Relaxed structures from a DFT study of a free-standing (001) film of 6 cation layers cut from tetragonal (P42/nmc) Hf0.5Zr0.5O2; indexed on a 3.6 × 3.6 × 5.2 Å cell, Hf and Zr in alternate planes, with 2 H2O taken up on each face per 26 Å² cell

They can include metastable forms, forms that only their symmetry keeps from distorting, and reference structures, such as a clean host or a free molecule. Many lattices were held, and may come from another functional. Learned potentials proposed many of the starting structures, and made any amorphous part.

A film (8 H, 6 Hf, 28 O and 6 Zr atoms), relaxed in r2SCAN+rVV10:
48
Lattice="5.0628 0 0 0 5.0632 0 0 0 31.9" pbc="T T F"
H 3.705 1.426 6.991
O 2.79 1.242 7.235
H 0.86 3.716 7.276
H 2.344 2.116 7.421
O 1.396 3.408 8.014
H 4.993 0.225 8.423
O 3.959 4.02 8.353
O 0.567 0.98 8.521
Zr 2.464 5.014 9.169
Hf 4.992 2.725 9.533
O 3.245 1.636 9.995
O 1.224 4.052 10.544
O 3.769 3.954 10.964
O 0.768 1.607 11.163
Zr 2.474 2.577 11.867
Hf 0.05 5.021 12.157
O 3.506 1.11 12.801
O 1.349 3.753 13.155
O 3.909 3.774 13.632
O 1.05 1.165 13.678
Zr 2.613 0.102 14.547
Hf 0.163 2.677 14.757
O 3.972 1.245 15.582
O 1.414 3.959 15.729
O 1.415 1.427 16.172
O 3.971 3.777 16.318
Hf 0.163 0.144 17.143
Zr 2.613 2.633 17.354
O 1.05 3.696 18.223
O 3.909 1.241 18.268
O 1.349 1.22 18.745
O 3.506 3.641 19.1
Hf 0.05 2.488 19.744
Zr 2.473 0.043 20.032
O 0.768 4.137 20.738
O 3.769 1.419 20.936
O 1.223 1.518 21.357
O 3.244 4.165 21.906
Hf 4.991 0.191 22.367
Zr 2.462 2.481 22.733
O 0.565 3.51 23.38
O 3.957 1.487 23.547
H 4.991 2.754 23.477
O 1.394 0.874 23.887
H 2.342 4.646 24.48
H 0.858 1.182 24.625
O 2.789 3.772 24.667
H 3.704 3.956 24.909

A film (8 H, 6 Hf, 28 O and 6 Zr atoms), relaxed in r2SCAN+rVV10:
48
Lattice="5.0628 0 0 0 5.0632 0 0 0 33.3" pbc="T T F"
H 3.205 4.586 6.99
O 3.749 4.748 7.767
H 3.755 0.664 7.919
H 0.41 3.56 8.275
O 1.08 2.969 8.64
O 3.652 2.168 8.933
H 2.334 1.155 9.041
O 1.646 0.506 9.342
Zr 2.732 3.754 9.778
Hf 0.139 1.684 10.184
O 4.192 4.991 10.481
O 1.324 3.197 11.224
O 3.802 2.705 11.492
O 0.91 0.859 12.041
Hf 4.869 4.271 12.429
Zr 2.308 2.062 12.874
O 3.451 0.392 13.212
O 1.21 3.632 13.861
O 3.823 3.125 14.131
O 1.579 1.28 14.727
Zr 2.737 4.691 15.105
Hf 0.197 2.5 15.536
O 4.126 0.845 15.909
O 1.281 4.048 16.517
O 3.777 3.556 16.782
O 0.933 1.696 17.39
Hf 4.862 0.041 17.762
Zr 2.322 2.913 18.196
O 3.478 1.26 18.571
O 1.236 4.48 19.168
O 3.849 3.972 19.437
O 1.609 2.151 20.088
Zr 2.751 0.479 20.424
Hf 0.19 3.334 20.87
O 4.152 1.68 21.255
O 1.257 4.9 21.807
O 3.734 4.407 22.073
O 0.864 2.615 22.819
Hf 4.92 0.857 23.114
Zr 2.325 3.852 23.521
O 3.41 2.035 23.951
H 2.721 1.386 24.253
O 1.406 0.375 24.366
O 3.979 4.636 24.656
H 4.649 4.045 25.022
H 1.305 1.878 25.379
O 1.311 2.857 25.531
H 1.852 3.018 26.31
